Crystal record: Ag2CdPbTe4 (I-42m)

Ag2CdPbTe4 was built from Ag2HgSnTe4 (I-42m; itself a constructed crystal) by replacing Sn by Pb, then replacing Hg by Cd.

We optimised the atoms and lattice with plane-wave r2SCAN, keeping the symmetry. For comparison we relaxed it with the hybrid HSE06 and PBEsol.

Computing times, on virtual CPUs of a shared AMD EPYC server
Method | k-points | One run
r2SCAN | 7×7×7 | 2.3 min on 1 CPU
PBEsol | 7×7×7 | 1.8 min on 1 CPU
r2SCAN (second run) | 7×7×7 | 1.8 min on 1 CPU
HSEsol | 6×6×6 | 68 s on 12 CPUs
HSE06 | 6×6×6 | 1.7 min on 12 CPUs
One run is the wall time to compute the 8-atom cell from scratch, at fixed geometry with those k-points, plus any analysis of its bands, orbitals and charges, which differs between methods.

HSE06 tends to make a metal's bands too wide and its moments too large, so a GGA is often nearer to measurement. The density of states is a broadened average over interpolated bands, and can be 20% or more from the value at the Fermi level itself.

The crystal is tetragonal (I-42m). Its primitive cell in JSON:
{"lattice_angstrom": [[-3.2699, 3.2699, 6.513], [3.2699, -3.2699, 6.513], [3.2699, 3.2699, -6.513]], "species": ["Ag", "Ag", "Pb", "Te", "Te", "Te", "Te", "Cd"], "fractional": [[0.25, 0.75, 0.5], [0.75, 0.25, 0.5], [0.5, 0.5, 0.0], [0.113, 0.6216, 0.0], [0.3784, 0.3784, 0.4914], [0.6216, 0.113, 0.0], [0.887, 0.887, 0.5086], [0.0, 0.0, 0.0]]}

At 0 K, r2SCAN finds no imaginary vibration at the zone centre.

Formation energy (eV/atom): r2SCAN gives −0.222, HSE06 gives −0.259, PBEsol gives −0.097
Volume per atom (Å³): r2SCAN gives 34.82, HSE06 gives 34.88, PBEsol gives 33.62
Bulk modulus (GPa): PBEsol gives 43
Density of states at E_F (states/eV per atom): r2SCAN gives 0.21, HSE06 gives 0.04, PBEsol gives 0.27
Shear modulus (GPa): PBEsol gives 11
Debye temperature from elasticity (K): PBEsol gives 136

It has no band gap in r2SCAN, and the states at the Fermi level are mainly Te p. It has none in HSEsol or HSE06 either.